Relaxed structures from a DFT study of atomic F adsorbed on α-cristobalite SiO2(101) with 4.9 NH2 per nm²

They can include metastable forms and reference structures, such as a clean host or a free molecule. Learned potentials proposed many of the starting structures, and made any amorphous part.

A slab (FH24N8O56Si32, net moment 1 μB), relaxed in r2SCAN+rVV10 with the first 40 atoms held:
121
Lattice="12.8567 0 0 -2.0524 12.6918 0 0 0 26" pbc="T T F"
H 7.08 2.814 5
H 3.353 5.987 5
H -0.375 9.16 5
H 8.755 12.333 5
H 1.73 0.184 5.474
H 10.859 3.357 5.474
H 7.132 6.53 5.474
H 3.405 9.703 5.474
O 5.86 1.102 6.332
O 2.133 4.275 6.332
O 11.262 7.448 6.332
O 7.535 10.621 6.332
Si 6.589 2.542 6.355
Si 2.862 5.715 6.355
Si -0.866 8.888 6.355
Si 8.264 12.061 6.355
Si 2.254 0.294 6.843
O 9.267 0.518 6.773
Si 11.383 3.467 6.843
O 5.539 3.691 6.773
Si 7.656 6.64 6.843
O 1.812 6.864 6.773
Si 3.929 9.813 6.843
O 10.941 10.037 6.773
O 0 2.816 6.898
O 9.129 5.989 6.898
O 5.402 9.162 6.898
O 1.675 12.335 6.898
Si 5.232 0.017 7.345
O 2.383 1.84 7.29
Si 1.505 3.19 7.345
O 11.512 5.013 7.29
Si 10.634 6.363 7.345
O 7.785 8.186 7.29
Si 6.907 9.536 7.345
O 4.058 11.358 7.29
O 7.806 2.577 7.414
O 4.078 5.75 7.414
O 0.351 8.923 7.414
O 9.48 12.096 7.414
Si 9.104 1.716 7.848
Si 5.375 4.891 7.847
Si 1.645 8.067 7.844
Si 10.779 11.238 7.845
O 10.406 2.675 7.866
O 6.68 5.845 7.869
O 2.956 9.013 7.867
O -0.775 12.196 7.861
O 5.273 0.643 8.829
O 1.549 3.82 8.827
O 10.637 6.987 8.849
O 6.981 10.165 8.827
O 8.903 1.123 9.336
O 5.168 4.308 9.343
O 1.409 7.494 9.336
O 10.576 10.633 9.313
Si 4.672 0.383 10.3
O 0.186 2.123 10.305
Si 0.954 3.542 10.294
O 5.624 8.504 10.301
Si 6.39 9.941 10.306
O 1.844 11.658 10.312
O 9.285 5.353 10.364
Si 10.083 6.776 10.354
O 5.325 11.12 10.607
O 3.649 1.581 10.654
O -0.082 4.725 10.66
Si 9.483 1.285 10.837
Si 5.725 4.461 10.85
Si 2.003 7.66 10.826
Si -1.733 10.772 10.828
O 3.484 7.015 10.877
O 9.13 7.96 10.855
O -0.241 10.139 10.93
O 10.956 0.65 10.965
O 7.203 3.827 10.984
O 9.587 2.851 11.243
O -1.578 12.339 11.237
O 5.82 6.024 11.284
Si 4.986 7.42 11.303
O 2.126 9.198 11.297
O 5.865 0.401 11.392
Si 12.491 1.017 11.355
O 2.145 3.574 11.384
Si 8.729 4.216 11.36
O 11.287 6.684 11.442
O 7.532 10.005 11.434
Si 1.257 10.572 11.364
Si 3.447 2.706 11.805
Si -0.231 5.858 11.807
O 10.132 10.018 11.803
Si 5.132 12.231 11.777
O 8.481 0.513 11.852
O 4.747 3.678 11.872
O 1.059 6.836 11.852
Si 8.761 9.102 12.043
H 7.403 6.812 12.321
N 7.654 7.685 12.775
N -0.13 1.655 12.924
N 8.803 4.865 12.942
N 5.117 8.092 12.878
N 1.445 11.236 12.927
H 5.077 9.102 13.006
H 1.274 12.232 13.036
H -0.274 2.649 13.069
H 9.481 5.58 13.156
N 3.203 1.977 13.324
N 4.895 11.462 13.284
N -0.351 5.135 13.351
H 2.232 1.844 13.585
H 3.932 11.414 13.596
H 12.368 1.128 13.707
H 8.593 4.299 13.749
H 11.601 4.872 13.71
H 4.761 7.602 13.685
F 8.879 9.432 13.653
H 1.024 10.737 13.698
H 7.514 7.627 13.776
H 5.526 11.669 14.043
H 3.768 2.257 14.109
H 0.245 5.474 14.089

A slab (FH24N8O56Si32, net moment 1 μB), relaxed in r2SCAN+rVV10 with the first 40 atoms held:
121
Lattice="12.8567 0 0 -2.0524 12.6918 0 0 0 26" pbc="T T F"
H 7.08 2.814 5
H 3.353 5.987 5
H -0.375 9.16 5
H 8.755 12.333 5
H 1.73 0.184 5.474
H 10.859 3.357 5.474
H 7.132 6.53 5.474
H 3.405 9.703 5.474
O 5.86 1.102 6.332
O 2.133 4.275 6.332
O 11.262 7.448 6.332
O 7.535 10.621 6.332
Si 6.589 2.542 6.355
Si 2.862 5.715 6.355
Si -0.866 8.888 6.355
Si 8.264 12.061 6.355
Si 2.254 0.294 6.843
O 9.267 0.518 6.773
Si 11.383 3.467 6.843
O 5.539 3.691 6.773
Si 7.656 6.64 6.843
O 1.812 6.864 6.773
Si 3.929 9.813 6.843
O 10.941 10.037 6.773
O 0 2.816 6.898
O 9.129 5.989 6.898
O 5.402 9.162 6.898
O 1.675 12.335 6.898
Si 5.232 0.017 7.345
O 2.383 1.84 7.29
Si 1.505 3.19 7.345
O 11.512 5.013 7.29
Si 10.634 6.363 7.345
O 7.785 8.186 7.29
Si 6.907 9.536 7.345
O 4.058 11.358 7.29
O 7.806 2.577 7.414
O 4.078 5.75 7.414
O 0.351 8.923 7.414
O 9.48 12.096 7.414
Si 1.647 8.066 7.849
Si 10.779 11.24 7.847
Si 9.103 1.718 7.852
O 10.408 2.672 7.865
Si 5.376 4.891 7.85
O 6.679 5.847 7.866
O 2.956 9.014 7.867
O -0.774 12.192 7.864
O 5.263 0.644 8.829
O 1.538 3.827 8.824
O 10.657 6.991 8.829
O 6.978 10.159 8.834
O 8.894 1.145 9.348
O 5.169 4.325 9.349
O 10.574 10.665 9.338
O 1.423 7.507 9.35
O 5.541 8.483 10.228
Si 4.656 0.407 10.301
O 0.144 2.181 10.321
Si 0.931 3.593 10.297
O 9.291 5.323 10.334
Si 10.053 6.75 10.303
Si 6.342 9.9 10.288
O 1.808 11.69 10.323
O -0.085 4.799 10.64
O 5.32 11.099 10.624
O 3.65 1.617 10.652
O 9.027 7.944 10.656
Si -1.732 10.846 10.847
Si 9.456 1.3 10.859
Si 5.734 4.488 10.857
Si 1.957 7.68 10.864
O 10.935 0.667 10.972
O 7.204 3.853 10.985
O 3.433 7.021 10.981
O -0.265 10.187 10.99
O 9.553 2.849 11.313
O 5.834 6.058 11.27
Si 4.962 7.41 11.282
O 2.1 9.226 11.312
O -1.602 12.4 11.275
O 5.856 0.397 11.384
Si 12.453 1.082 11.378
O 2.129 3.608 11.379
Si 8.728 4.241 11.401
O 11.248 6.777 11.389
Si 1.25 10.61 11.394
O 7.464 9.836 11.451
Si 3.437 2.747 11.802
Si -0.308 5.909 11.807
Si 8.846 9.059 11.832
O 10.101 10.084 11.836
Si 5.11 12.221 11.787
O 8.471 0.484 11.855
O 4.736 3.716 11.868
O 0.986 6.888 11.88
N -0.189 1.733 12.941
N 5.087 8.111 12.884
N 1.464 11.277 12.948
N 8.937 4.895 12.961
H 4.762 9.082 12.985
H -0.386 2.721 13.074
H 8.768 5.888 13.086
H 1.288 12.271 13.072
N 3.19 2.01 13.318
N -0.554 5.16 13.315
N 4.836 11.459 13.286
N 8.776 8.376 13.371
H 2.216 1.909 13.583
H 11.333 5.062 13.595
H 3.877 11.47 13.613
H 12.321 1.204 13.727
H 8.539 4.394 13.743
H 1.114 10.763 13.744
H 7.948 8.016 13.83
H 5.871 7.468 14.031
H 9.518 8.561 14.025
H 5.495 11.567 14.039
H 3.752 2.312 14.099
H 0.036 5.408 14.092
F 6.501 7.08 14.692

A slab (FH24N8O56Si32, net moment 1 μB), relaxed in r2SCAN+rVV10 with the first 40 atoms held:
121
Lattice="12.8567 0 0 -2.0524 12.6918 0 0 0 26" pbc="T T F"
H 7.08 2.814 5
H 3.353 5.987 5
H -0.375 9.16 5
H 8.755 12.333 5
H 1.73 0.184 5.474
H 10.859 3.357 5.474
H 7.132 6.53 5.474
H 3.405 9.703 5.474
O 5.86 1.102 6.332
O 2.133 4.275 6.332
O 11.262 7.448 6.332
O 7.535 10.621 6.332
Si 6.589 2.542 6.355
Si 2.862 5.715 6.355
Si -0.866 8.888 6.355
Si 8.264 12.061 6.355
Si 2.254 0.294 6.843
O 9.267 0.518 6.773
Si 11.383 3.467 6.843
O 5.539 3.691 6.773
Si 7.656 6.64 6.843
O 1.812 6.864 6.773
Si 3.929 9.813 6.843
O 10.941 10.037 6.773
O 0 2.816 6.898
O 9.129 5.989 6.898
O 5.402 9.162 6.898
O 1.675 12.335 6.898
Si 5.232 0.017 7.345
O 2.383 1.84 7.29
Si 1.505 3.19 7.345
O 11.512 5.013 7.29
Si 10.634 6.363 7.345
O 7.785 8.186 7.29
Si 6.907 9.536 7.345
O 4.058 11.358 7.29
O 7.806 2.577 7.414
O 4.078 5.75 7.414
O 0.351 8.923 7.414
O 9.48 12.096 7.414
Si 5.378 4.894 7.847
Si 1.649 8.067 7.85
Si 9.102 1.717 7.85
O 10.408 2.671 7.867
O 6.681 5.847 7.864
O 2.954 9.019 7.866
Si 10.776 11.237 7.851
O -0.774 12.188 7.864
O 5.261 0.644 8.831
O 1.552 3.808 8.838
O 10.669 6.997 8.826
O 6.946 10.173 8.824
O 8.884 1.139 9.343
O 5.18 4.323 9.342
O 10.556 10.662 9.344
O 1.445 7.505 9.352
Si 4.666 0.409 10.308
O 0.214 2.103 10.314
Si 0.952 3.535 10.307
O 9.293 5.346 10.331
Si 10.057 6.768 10.296
O 5.551 8.534 10.325
Si 6.341 9.944 10.296
O 1.827 11.686 10.331
O -0.098 4.729 10.639
O 9.038 7.963 10.646
O 5.324 11.149 10.636
O 3.665 1.615 10.683
Si 9.453 1.312 10.847
Si 5.739 4.51 10.848
Si -1.723 10.832 10.846
Si 2.015 7.672 10.858
O -0.251 10.177 10.937
O 10.92 0.653 10.957
O 7.21 3.86 10.987
O 3.486 7.028 10.979
O 9.569 2.866 11.27
O 5.862 6.066 11.272
O 2.111 9.218 11.322
O -1.603 12.382 11.279
O 5.857 0.427 11.4
Si 12.431 1.057 11.38
O 2.113 3.588 11.431
Si 8.735 4.247 11.383
O 11.274 6.793 11.371
Si 5.008 7.436 11.383
O 7.536 9.961 11.384
Si 1.253 10.594 11.381
Si -0.282 5.907 11.727
Si 3.447 2.749 11.825
O 4.729 3.745 11.845
O 1.013 6.858 11.845
Si 8.84 9.093 11.802
Si 5.118 12.259 11.804
O 8.469 0.536 11.875
O 10.15 10.044 11.866
N 12.394 1.781 12.91
N 8.984 4.887 12.947
N 5.222 8.083 12.947
N 1.412 11.258 12.947
H 8.79 5.876 13.089
H 5.03 9.072 13.079
H 1.043 12.197 13.074
N 3.178 2.026 13.342
N -0.516 5.08 13.252
N 8.596 8.348 13.314
N 4.867 11.514 13.315
H 0.358 2.157 13.366
H 11.35 4.85 13.401
H 11.729 1.458 13.596
H 7.623 8.226 13.574
H 3.899 11.433 13.606
H 8.643 4.357 13.736
H 4.866 7.554 13.731
H 1.118 10.68 13.723
H 3.994 1.685 13.83
H 2.597 2.568 13.976
H 0.477 4.322 14.103
H 9.151 8.649 14.1
H 5.473 11.734 14.088
F 1.104 3.731 14.617
